Relaxed structures from a DFT study of an O vacancy near the interface of amorphous HfO2 on monolayer WSe2

They can include metastable forms and reference structures, such as a clean host or a free molecule. Learned potentials proposed many of the starting structures, and made any amorphous part.

A periodic cell (H16Hf100O207Se64W32), relaxed in HSE06+D3(BJ):
419
Lattice="13.1978 11.4296 0 -13.1978 11.4296 0 0 0 20.1295" pbc="T T T"
Se -4.555 6.414 1.542
Se -6.219 14.957 1.545
Se 6.974 14.956 1.548
Se -4.547 17.843 1.547
Se -2.873 3.523 1.554
Se 0.39 3.526 1.585
Se 3.654 3.507 1.61
Se -1.243 6.392 1.567
Se 2.023 6.403 1.601
Se 5.293 6.395 1.569
Se -9.557 9.285 1.628
Se -6.202 9.275 1.577
Se -2.888 9.264 1.578
Se 0.391 9.257 1.599
Se 3.65 9.294 1.616
Se 7.009 9.278 1.572
Se 10.315 9.261 1.579
Se -11.179 12.093 1.628
Se -7.886 12.129 1.613
Se -4.537 12.107 1.557
Se -1.241 12.112 1.602
Se 2.019 12.097 1.631
Se 5.317 12.125 1.612
Se 8.662 12.103 1.554
Se 11.957 12.105 1.594
Se 3.652 14.934 1.621
Se -2.872 14.954 1.563
Se 0.389 14.958 1.599
Se -1.237 17.817 1.586
Se 2.018 17.828 1.616
Se 5.282 17.819 1.579
Se 0.391 20.678 1.608
W -1.261 2.581 3.242
W -6.21 5.444 3.179
W -2.904 5.438 3.194
W 0.372 5.436 3.236
W 3.66 5.428 3.232
W -7.875 8.321 3.209
W -4.551 8.311 3.207
W -1.26 8.289 3.235
W 5.33 8.325 3.2
W 8.65 8.313 3.211
W -6.192 11.179 3.221
W -2.904 11.163 3.236
W 7.009 11.177 3.222
W 10.296 11.162 3.235
W -7.861 14.04 3.241
W -4.547 14.018 3.195
W 5.338 14.034 3.245
W 8.654 14.017 3.19
W -6.208 16.875 3.178
W -2.903 16.867 3.205
W 3.658 16.854 3.244
W -1.26 19.718 3.245
W 2.017 2.571 3.267
W 2.032 8.305 3.259
W -12.818 11.146 3.277
W 0.38 11.146 3.279
W -9.522 11.165 3.284
W 3.678 11.166 3.283
W -1.262 14.011 3.253
W 2.015 13.998 3.277
W 0.372 16.862 3.256
W 2.029 19.731 3.274
Se -4.562 6.39 4.83
Se 5.34 6.405 4.813
Se -6.172 14.992 4.839
Se 7.031 14.989 4.836
Se -4.565 17.82 4.833
Se 5.341 17.829 4.821
Se -2.924 3.549 4.864
Se 0.366 3.546 4.904
Se 3.668 3.537 4.895
Se -1.282 6.383 4.885
Se 2.013 6.385 4.884
Se -9.497 9.244 4.916
Se -2.914 9.249 4.883
Se 0.375 9.23 4.916
Se 3.703 9.241 4.907
Se -6.206 9.259 4.858
Se 6.992 9.259 4.858
Se 10.284 9.253 4.889
Se -11.174 12.104 4.937
Se -7.824 12.141 4.902
Se -4.55 12.132 4.875
Se -1.276 12.11 4.915
Se 2.026 12.098 4.941
Se 5.376 12.136 4.905
Se 8.65 12.134 4.873
Se 11.923 12.116 4.91
Se -2.929 14.978 4.873
Se 0.366 14.969 4.92
Se 3.671 14.959 4.904
Se -1.285 17.813 4.9
Se 2.014 17.812 4.9
Se 0.372 20.666 4.924
H 5.844 6.62 7.045
H -7.377 6.694 7.051
H 2.833 5.713 7.162
H 2.841 17.156 7.157
H -4.693 7.047 7.336
O -7.758 14.862 7.27
O 5.463 14.874 7.254
H -4.713 18.443 7.32
H 0.375 0.35 7.539
H 0.39 11.772 7.545
O 3.543 6.085 7.693
O 0.162 10.843 7.7
O 3.544 17.534 7.695
O 0.139 22.285 7.704
O 0.966 2.107 7.761
O -2.189 2.484 7.833
O 0.954 13.499 7.774
O -2.235 13.964 7.803
O -7.059 6.339 7.889
O 6.152 6.283 7.895
O -4.777 7.727 8.012
O 8.396 7.704 7.985
Hf -7.24 13.153 8.086
Hf 5.976 13.171 8.091
O -10.367 9.371 8.189
O 2.831 9.406 8.197
O -9.175 12.387 8.268
O 4.038 12.407 8.279
O -5.236 12.777 8.435
O -0.082 5.057 8.474
O 7.983 12.785 8.45
O -0.112 16.448 8.505
O 1.044 19.096 8.548
Hf -0.49 3.19 8.609
O 1.068 7.669 8.563
Hf -0.511 14.564 8.615
Hf 4.995 4.702 8.742
Hf 5.008 16.151 8.711
O -1.243 8.626 8.926
O -7.17 11.138 8.938
O 6.043 11.168 8.931
O -1.264 20.054 8.901
O -2.5 6.384 9.046
O -2.521 17.81 9.022
Hf 3.032 7.541 9.098
Hf 0.683 9.646 9.108
Hf -10.793 13.324 9.077
Hf 2.407 13.325 9.09
O 3.188 15.227 9.123
Hf 2.99 18.948 9.12
Hf 0.641 21.072 9.108
O 3.168 3.816 9.182
Hf -3.172 8.244 9.338
O 5.045 8.575 9.29
Hf -9.125 10.476 9.277
Hf 4.098 10.499 9.284
Hf 9.932 13.44 9.35
Hf -3.281 13.46 9.327
Hf -3.194 19.672 9.299
O -8.192 8.519 9.351
Hf -6.359 7.494 9.491
Hf 6.823 7.47 9.474
Hf -0.441 6.694 9.566
O -4.431 15.169 9.602
O 8.791 15.173 9.612
Hf -0.464 18.108 9.554
O -3.33 11.238 9.692
O 9.87 11.192 9.72
O -7.393 14.309 9.702
O 5.84 14.362 9.687
O 8.106 9.182 9.831
O -11.093 11.402 9.793
O 2.124 11.402 9.83
O -5.062 9.2 9.873
Hf -5.393 11.232 9.877
Hf 7.82 11.217 9.87
O 0.819 2.88 10.231
O 4.2 6.172 10.164
O -1.383 12.771 10.164
O 0.868 14.367 10.224
O -6.68 16.852 10.203
O 6.489 16.947 10.175
O 4.065 17.445 10.22
O -1.501 1.32 10.338
O -1.877 3.64 10.309
O -1.909 15.052 10.335
Hf -3.254 5.177 10.609
O 1.7 6.201 10.618
O 2.277 9.023 10.629
Hf -3.28 16.603 10.587
O 1.642 17.676 10.606
O 2.247 20.474 10.614
O -4.37 7.036 10.75
O -4.403 18.451 10.707
O -0.133 10.562 10.92
O -0.153 22.005 10.912
Hf 2.317 4.297 11.043
Hf 7.321 14.737 11.02
Hf -5.913 14.764 11.023
Hf 2.39 15.796 10.992
O -4.839 12.878 11.069
O 8.399 12.877 11.078
O -10.03 13.538 11.123
O 3.211 13.573 11.116
O -0.044 7.996 11.2
O -2.683 8.998 11.24
O -0.082 19.445 11.187
O -2.718 20.399 11.211
O -8.905 10.763 11.34
Hf -2.015 11.144 11.27
O -1.61 6.064 11.405
O 4.318 10.765 11.352
Hf 11.146 11.075 11.373
O -1.633 17.495 11.38
O -6.804 7.847 11.59
O 6.408 7.838 11.57
O -6.125 10.498 11.694
O 7.081 10.483 11.674
Hf -0.6 2.596 11.818
Hf -11.512 10.994 11.82
Hf -0.53 14.081 11.781
Hf 5.248 6.069 11.898
Hf 1.693 10.945 11.855
Hf 5.232 17.494 11.894
O -4.338 4.327 12.122
Hf 1.756 7.698 12.134
Hf 8.463 8.729 12.059
Hf -4.731 8.775 12.092
O -4.362 15.769 12.108
Hf 1.712 19.169 12.12
O -6.908 13.335 12.313
O 6.289 13.311 12.26
O 0.834 4.168 12.394
O 3.76 4.707 12.351
Hf -8.811 12.703 12.416
Hf 4.383 12.712 12.417
O 0.901 15.651 12.383
O 3.772 16.112 12.398
O 3.854 7.8 12.469
O 6.351 15.87 12.5
O 3.814 19.236 12.457
O 0.747 1.22 12.65
Hf -7.92 9.371 12.599
Hf 5.309 9.362 12.598
O -1.962 12.714 12.609
O -6.884 15.853 12.557
Hf -1.473 7.647 12.668
O 0.753 12.647 12.661
Hf -1.494 19.062 12.659
O 11.26 12.613 12.812
O -3.832 10.65 12.907
O 9.36 10.657 12.892
Hf -5.555 11.948 13.139
Hf 7.627 11.932 13.117
O 1.394 9.436 13.181
O 1.35 20.926 13.16
O -1.495 3.682 13.309
O -10.261 11.599 13.338
O 2.951 11.587 13.347
O -1.383 15.12 13.333
O 0.453 6.978 13.543
O -3.45 19.452 13.496
O -3.446 8.085 13.557
O -7.611 11.287 13.612
O 5.645 11.295 13.626
O 0.445 18.487 13.572
O -6.055 8.948 13.714
O 7.183 8.945 13.695
O -1.294 20.933 13.658
O -1.207 9.441 13.764
O -4.597 13.662 13.79
O 8.517 13.66 13.817
Hf -5.331 15.634 13.937
Hf 7.843 15.657 13.926
O -9.517 13.909 13.964
O 3.684 13.894 13.986
Hf -0.057 5.001 14.098
O -5.229 6.223 14.131
O 5.284 6.311 14.065
Hf 0.053 16.457 14.136
O -5.191 17.631 14.111
O -1.742 17.601 14.149
O 5.221 17.729 14.063
O -1.797 6.195 14.152
Hf -2.625 13.803 14.214
Hf -2.706 2.375 14.278
Hf 4.332 4.348 14.401
Hf -11.334 12.972 14.448
Hf 4.26 15.78 14.432
Hf 1.867 12.945 14.463
O 2.779 5.589 14.608
O -8.405 9.004 14.624
O 4.866 8.98 14.61
O 2.672 17.022 14.601
O 0.615 3.077 14.817
Hf -2.893 9.951 14.792
Hf 10.218 10.025 14.79
O 0.689 14.54 14.853
Hf 0.325 20.868 15.044
O -3.6 4.255 15.146
Hf 6.681 7.54 15.081
Hf -6.594 7.551 15.077
Hf 0.403 9.339 15.147
O -5.556 11.457 15.138
O -2.674 11.988 15.113
O -6.926 15.289 15.1
O 6.223 15.292 15.053
O -3.59 15.661 15.146
Hf -3.471 6.484 15.196
Hf -3.425 17.906 15.16
Hf 3.474 18.726 15.249
Hf 3.573 7.288 15.258
O -11.974 11.252 15.438
O 10.081 12.075 15.352
O 1.22 11.242 15.457
Hf 5.641 10.723 15.555
Hf -7.603 10.77 15.567
O 2.23 8.668 15.781
O 2.018 20.01 15.766
O -3.015 19.771 15.935
O -2.967 8.287 16.019
O 11.914 10.373 15.982
O -1.738 2.557 16.118
O -0.09 5.134 16.102
O -1.708 14.028 16.098
O -1.228 10.162 16.185
O -0.046 16.604 16.164
O -8.036 7.121 16.405
O 5.256 7.126 16.424
O -5.213 18.282 16.446
O 2.252 2.092 16.463
O 4.235 3.955 16.51
O -5.277 6.954 16.451
O 2.288 13.5 16.484
O 4.223 15.406 16.533
O -6.594 9.405 16.635
O 6.737 9.389 16.582
O 6.124 12.54 16.614
O -0.009 7.845 16.654
O -7.164 12.571 16.706
O -9.215 11.103 16.818
O 4.035 11.107 16.816
O 8.126 14.274 16.848
Hf 0.205 3.204 16.885
Hf 8.29 12.195 16.89
O -5.094 14.284 16.924
Hf 0.233 14.636 16.913
O -0.345 19.471 16.851
O -3.645 10.633 16.964
Hf -1.783 11.99 17.048
Hf -4.974 12.201 17.017
Hf 6.196 14.804 17.041
O 3.024 6.583 17.083
Hf -7.019 14.834 17.098
O -2.976 17.238 17.082
O 2.925 18.027 17.071
O -3.133 5.822 17.151
O 9.603 10.581 17.201
Hf 11.354 11.997 17.177
Hf -3.122 3.716 17.306
Hf -3.117 15.129 17.252
Hf -11.289 11.601 17.407
Hf 1.955 11.572 17.413
O 0.052 1.186 17.608
O 0.073 12.602 17.584
Hf -0.745 6.187 17.822
Hf 1.767 8.003 17.823
Hf 1.644 19.44 17.827
Hf -2.386 20.314 17.802
Hf -2.616 8.99 17.885
O -3.25 13.06 17.919
Hf -0.84 17.525 17.91
O 9.941 13.118 18.027
O 6.444 16.572 17.984
Hf 3.187 3.147 18.064
O -1.306 4.15 18.128
Hf 3.211 14.524 18.085
O -6.734 16.572 18.061
Hf 4.779 6.489 18.243
O -1.308 15.505 18.171
Hf 4.69 17.892 18.211
O 1.397 3.798 18.33
Hf -5.079 6.4 18.301
O 1.4 9.935 18.281
Hf -5.01 17.866 18.328
O 1.374 21.389 18.3
Hf 5.106 11.917 18.412
Hf -8.175 11.955 18.45
O 1.418 15.173 18.379
Hf 7.132 9.448 18.542
O 7.323 11.492 18.54
O 8.891 8.361 18.621
Hf -6.262 9.403 18.603
O -5.92 11.449 18.608
O 5.238 13.994 18.627
O -4.42 8.401 18.678
O 11.762 10.518 18.699
O -8.008 14.022 18.678
O -1.836 7.505 18.814
O -1.669 10.639 18.764
O 3.131 12.549 18.798
O -10.125 12.593 18.783
O 0.83 6.626 18.866
O -6.801 7.458 18.926
O 6.502 7.505 18.914
O -4.18 16.006 18.934
O 0.784 18.043 18.875
O -1.94 18.808 18.938
O 3.559 19.486 18.943
H -0.486 21.825 18.871
O -4.258 4.547 18.96
O 3.665 8.083 18.965
O 3.633 4.979 19.137
O 5.298 10.079 19.148
H -0.759 10.502 19.056
O 3.614 16.381 19.145
H 2.724 5.315 19.228
H -9.165 8.889 19.184
H 4.181 8.912 19.161
O -8.033 10.108 19.201
H 2.694 16.683 19.25
H -4.71 15.435 19.497
H 8.418 15.396 19.522
